Relaxed structures from a DFT study of CO2 adsorbed on fluorinated α-Al2O3(0001), with 15.3 bridging F per nm²

They can include metastable forms and reference structures, such as a clean host or a free molecule. Learned potentials proposed many of the starting structures, and made any amorphous part.

The free adsorbate (CO2), relaxed in r2SCAN+rVV10:
3
CO2
O -1.145 0.188 -0.009
C 0 0 0
O 1.145 -0.188 0.009

A slab (Al42CF42O44), relaxed in r2SCAN+rVV10 with the first 28 atoms held:
129
Lattice="12.5758 0 0 -6.2879 10.891 0 0 0 23" pbc="T T F"
F 10.91 0.639 5
F 1.387 1.123 5.001
F 3.873 1.349 5.001
F 6.419 2.195 5.001
F 9.472 2.679 5
F -0.618 2.905 5
F 1.928 3.751 5
F 4.981 4.235 5
F 7.466 4.461 5
F -2.563 5.307 5
F 0.489 5.791 5
F 2.975 6.017 5
F 5.521 6.863 5
F -4.002 7.347 5
F -1.516 7.573 5
F 1.03 8.419 5.001
F 4.082 8.903 5
F 6.568 9.129 5
F -3.462 9.975 5
F -0.409 10.459 5
F 2.077 10.684 5
Al 5.391 1.038 5.824
Al 0.899 2.593 5.824
Al 8.984 4.149 5.824
Al 4.492 5.705 5.824
Al 0.001 7.261 5.824
Al -4.49 8.817 5.824
Al 3.594 10.373 5.824
Al 2.696 0.519 6.153
Al 10.78 2.075 6.152
Al 6.289 3.631 6.152
Al 1.797 5.186 6.152
Al -2.694 6.742 6.152
Al 5.39 8.298 6.152
Al 0.899 9.854 6.152
O 4.28 0.076 7.066
O 6.778 0.556 7.066
O 9.605 0.924 7.066
O -0.212 1.632 7.066
O 2.287 2.112 7.066
O 5.114 2.48 7.066
O 7.873 3.188 7.066
O 10.371 3.668 7.066
O 0.622 4.036 7.066
O 3.382 4.744 7.066
O 5.88 5.224 7.066
O 8.707 5.591 7.066
O -1.11 6.3 7.066
O 1.389 6.78 7.066
O 4.215 7.147 7.066
O 6.975 7.856 7.065
O -3.103 8.335 7.066
O -0.276 8.703 7.066
O 2.483 9.412 7.066
O 4.982 9.892 7.066
O -4.767 10.259 7.066
Al 0.001 0 7.881
Al 8.085 1.556 7.881
Al 3.594 3.112 7.88
Al -0.898 4.668 7.88
Al 7.187 6.224 7.88
Al 2.696 7.78 7.882
Al -1.796 9.335 7.881
Al 5.391 1.037 8.426
Al 0.899 2.593 8.426
Al 8.983 4.149 8.426
Al 4.493 5.705 8.425
Al 0.001 7.262 8.425
Al -4.49 8.817 8.425
Al 3.594 10.373 8.426
O 8.362 0.113 9.242
O 11.189 0.483 9.242
O 1.113 0.961 9.242
O 3.87 1.668 9.241
O 6.698 2.038 9.241
O 9.198 2.517 9.242
O -0.621 3.225 9.242
O 2.206 3.594 9.243
O 4.705 4.074 9.242
O 7.463 4.78 9.243
O -2.286 5.15 9.242
O 0.214 5.629 9.24
O 2.972 6.336 9.241
O 5.8 6.706 9.241
O 8.299 7.184 9.241
O -1.519 7.892 9.242
O 1.308 8.261 9.242
O 3.807 8.741 9.241
O 6.566 9.448 9.241
O -3.184 9.817 9.242
O -0.683 10.296 9.242
Al 2.695 0.518 10.164
Al 10.78 2.074 10.163
Al 6.289 3.629 10.162
Al 1.796 5.188 10.157
Al -2.694 6.742 10.163
Al 5.391 8.299 10.161
Al 0.9 9.854 10.164
Al 0.001 0 10.476
Al 8.086 1.556 10.477
Al 3.596 3.107 10.476
Al -0.897 4.667 10.476
Al 7.187 6.224 10.475
Al 2.697 7.779 10.479
Al -1.795 9.335 10.477
F 7.057 0.401 11.31
F 9.6 1.243 11.311
F -0.485 1.469 11.31
F 2.564 1.957 11.311
F 5.113 2.794 11.303
F 7.601 3.026 11.309
F -1.925 3.513 11.311
F 0.62 4.355 11.309
F 3.11 4.582 11.309
F 6.155 5.071 11.314
F 8.701 5.91 11.311
F -1.383 6.135 11.311
F 1.667 6.621 11.309
F 4.215 7.463 11.304
F 6.702 7.692 11.31
F -2.824 8.18 11.31
F -0.281 9.021 11.311
F 2.211 9.248 11.311
F 5.26 9.736 11.309
F -4.773 10.577 11.31
F -2.282 10.804 11.31
C 3.946 5.052 13.948
O 3.641 6.171 13.926
O 4.25 3.932 13.975

A slab (Al42CF42O44), relaxed in r2SCAN+rVV10 with the first 28 atoms held:
129
Lattice="12.5758 0 0 -6.2879 10.891 0 0 0 23" pbc="T T F"
F 10.91 0.639 5
F 1.387 1.123 5.001
F 3.873 1.349 5.001
F 6.419 2.195 5.001
F 9.472 2.679 5
F -0.618 2.905 5
F 1.928 3.751 5
F 4.981 4.235 5
F 7.466 4.461 5
F -2.563 5.307 5
F 0.489 5.791 5
F 2.975 6.017 5
F 5.521 6.863 5
F -4.002 7.347 5
F -1.516 7.573 5
F 1.03 8.419 5.001
F 4.082 8.903 5
F 6.568 9.129 5
F -3.462 9.975 5
F -0.409 10.459 5
F 2.077 10.684 5
Al 5.391 1.038 5.824
Al 0.899 2.593 5.824
Al 8.984 4.149 5.824
Al 4.492 5.705 5.824
Al 0.001 7.261 5.824
Al -4.49 8.817 5.824
Al 3.594 10.373 5.824
Al 2.696 0.519 6.153
Al 10.78 2.075 6.152
Al 6.289 3.631 6.153
Al 1.797 5.186 6.152
Al -2.694 6.742 6.152
Al 5.39 8.298 6.152
Al 0.899 9.854 6.152
O 4.28 0.076 7.065
O 6.779 0.557 7.065
O 9.605 0.924 7.066
O -0.212 1.632 7.066
O 2.287 2.112 7.066
O 5.113 2.48 7.066
O 7.873 3.188 7.066
O 10.371 3.668 7.066
O 0.622 4.036 7.065
O 3.382 4.744 7.066
O 5.88 5.224 7.066
O 8.707 5.592 7.066
O -1.11 6.3 7.066
O 1.389 6.779 7.066
O 4.215 7.147 7.066
O 6.975 7.856 7.065
O -3.103 8.336 7.065
O -0.276 8.703 7.066
O 2.483 9.412 7.066
O 4.981 9.891 7.066
O -4.768 10.259 7.066
Al 0 0 7.881
Al 8.085 1.556 7.881
Al 3.594 3.112 7.881
Al -0.897 4.668 7.881
Al 7.187 6.224 7.88
Al 2.696 7.78 7.881
Al -1.796 9.336 7.881
Al 5.391 1.038 8.425
Al 0.899 2.592 8.425
Al 8.984 4.149 8.426
Al 4.492 5.705 8.426
Al 0.001 7.261 8.425
Al -4.491 8.818 8.425
Al 3.594 10.372 8.426
O 8.361 0.113 9.241
O 11.188 0.482 9.242
O 1.113 0.961 9.241
O 3.87 1.669 9.241
O 6.697 2.039 9.241
O 9.197 2.517 9.242
O -0.622 3.224 9.241
O 2.207 3.594 9.239
O 4.706 4.073 9.242
O 7.464 4.781 9.242
O -2.285 5.151 9.243
O 0.214 5.629 9.241
O 2.971 6.336 9.243
O 5.799 6.706 9.242
O 8.299 7.185 9.241
O -1.52 7.892 9.24
O 1.308 8.261 9.242
O 3.807 8.74 9.242
O 6.565 9.448 9.242
O -3.184 9.818 9.242
O -0.684 10.297 9.239
Al 2.695 0.519 10.163
Al 10.78 2.074 10.164
Al 6.289 3.631 10.163
Al 1.798 5.184 10.158
Al -2.694 6.744 10.158
Al 5.39 8.298 10.163
Al 0.899 9.854 10.163
Al 0.001 0 10.477
Al 8.085 1.556 10.477
Al 3.595 3.111 10.476
Al -0.896 4.664 10.477
Al 7.188 6.224 10.476
Al 2.694 7.78 10.477
Al -1.795 9.337 10.476
F 7.055 0.402 11.309
F 9.6 1.242 11.31
F -0.485 1.469 11.31
F 2.565 1.958 11.309
F 5.109 2.799 11.31
F 7.6 3.025 11.31
F -1.927 3.513 11.31
F 0.623 4.349 11.301
F 3.109 4.581 11.309
F 6.16 5.069 11.311
F 8.705 5.912 11.309
F -1.378 6.14 11.308
F 1.664 6.622 11.315
F 4.209 7.465 11.311
F 6.701 7.691 11.311
F -2.822 8.179 11.311
F -0.28 9.021 11.303
F 2.209 9.248 11.311
F 5.26 9.736 11.31
F -4.773 10.577 11.31
F -2.282 10.805 11.31
C -0.144 6.481 13.923
O 0.006 7.631 13.898
O -0.293 5.33 13.954

A slab (Al42CF42O44), relaxed in r2SCAN+rVV10 with the first 28 atoms held:
129
Lattice="12.5758 0 0 -6.2879 10.891 0 0 0 23" pbc="T T F"
F 10.91 0.639 5
F 1.387 1.123 5.001
F 3.873 1.349 5.001
F 6.419 2.195 5.001
F 9.472 2.679 5
F -0.618 2.905 5
F 1.928 3.751 5
F 4.981 4.235 5
F 7.466 4.461 5
F -2.563 5.307 5
F 0.489 5.791 5
F 2.975 6.017 5
F 5.521 6.863 5
F -4.002 7.347 5
F -1.516 7.573 5
F 1.03 8.419 5.001
F 4.082 8.903 5
F 6.568 9.129 5
F -3.462 9.975 5
F -0.409 10.459 5
F 2.077 10.684 5
Al 5.391 1.038 5.824
Al 0.899 2.593 5.824
Al 8.984 4.149 5.824
Al 4.492 5.705 5.824
Al 0.001 7.261 5.824
Al -4.49 8.817 5.824
Al 3.594 10.373 5.824
Al 2.696 0.519 6.153
Al 10.78 2.075 6.152
Al 6.289 3.631 6.153
Al 1.797 5.186 6.152
Al -2.694 6.742 6.152
Al 5.39 8.298 6.152
Al 0.899 9.854 6.153
O 4.28 0.076 7.066
O 6.778 0.556 7.066
O 9.605 0.924 7.066
O -0.212 1.632 7.066
O 2.287 2.112 7.066
O 5.114 2.48 7.066
O 7.873 3.188 7.066
O 10.371 3.668 7.066
O 0.622 4.036 7.066
O 3.381 4.744 7.066
O 5.88 5.224 7.066
O 8.706 5.591 7.066
O -1.11 6.3 7.066
O 1.389 6.78 7.066
O 4.215 7.147 7.066
O 6.975 7.856 7.065
O -3.103 8.335 7.066
O -0.276 8.703 7.066
O 2.483 9.412 7.066
O 4.982 9.892 7.065
O -4.767 10.259 7.066
Al 0.001 0 7.881
Al 8.085 1.556 7.881
Al 3.594 3.112 7.881
Al -0.898 4.668 7.88
Al 7.187 6.224 7.88
Al 2.696 7.78 7.881
Al -1.796 9.335 7.881
Al 5.391 1.037 8.426
Al 0.899 2.593 8.426
Al 8.983 4.149 8.426
Al 4.492 5.705 8.425
Al 0.001 7.262 8.425
Al -4.49 8.817 8.426
Al 3.594 10.373 8.426
O 8.362 0.113 9.242
O 11.189 0.483 9.241
O 1.113 0.961 9.242
O 3.87 1.668 9.241
O 6.698 2.038 9.24
O 9.198 2.517 9.242
O -0.621 3.225 9.242
O 2.206 3.594 9.243
O 4.705 4.074 9.242
O 7.463 4.78 9.243
O -2.286 5.15 9.242
O 0.214 5.629 9.241
O 2.972 6.336 9.24
O 5.8 6.705 9.241
O 8.299 7.184 9.242
O -1.519 7.892 9.242
O 1.308 8.261 9.243
O 3.807 8.741 9.24
O 6.565 9.448 9.241
O -3.184 9.817 9.242
O -0.684 10.296 9.242
Al 2.695 0.518 10.164
Al 10.78 2.075 10.163
Al 6.289 3.629 10.161
Al 1.796 5.188 10.156
Al -2.694 6.742 10.163
Al 5.391 8.299 10.162
Al 0.9 9.854 10.164
Al 0.001 0 10.477
Al 8.085 1.556 10.477
Al 3.596 3.107 10.476
Al -0.897 4.667 10.476
Al 7.186 6.224 10.476
Al 2.697 7.78 10.479
Al -1.795 9.335 10.477
F 7.057 0.401 11.31
F 9.6 1.243 11.311
F -0.485 1.469 11.31
F 2.564 1.957 11.31
F 5.113 2.794 11.303
F 7.601 3.026 11.309
F -1.925 3.513 11.311
F 0.62 4.355 11.309
F 3.111 4.582 11.308
F 6.155 5.07 11.315
F 8.7 5.91 11.311
F -1.383 6.135 11.311
F 1.669 6.622 11.31
F 4.214 7.463 11.303
F 6.702 7.692 11.31
F -2.824 8.18 11.311
F -0.281 9.021 11.311
F 2.211 9.248 11.311
F 5.259 9.736 11.309
F -4.773 10.577 11.31
F -2.282 10.803 11.31
C 4.023 4.976 13.948
O 3.874 6.126 13.932
O 4.171 3.824 13.969
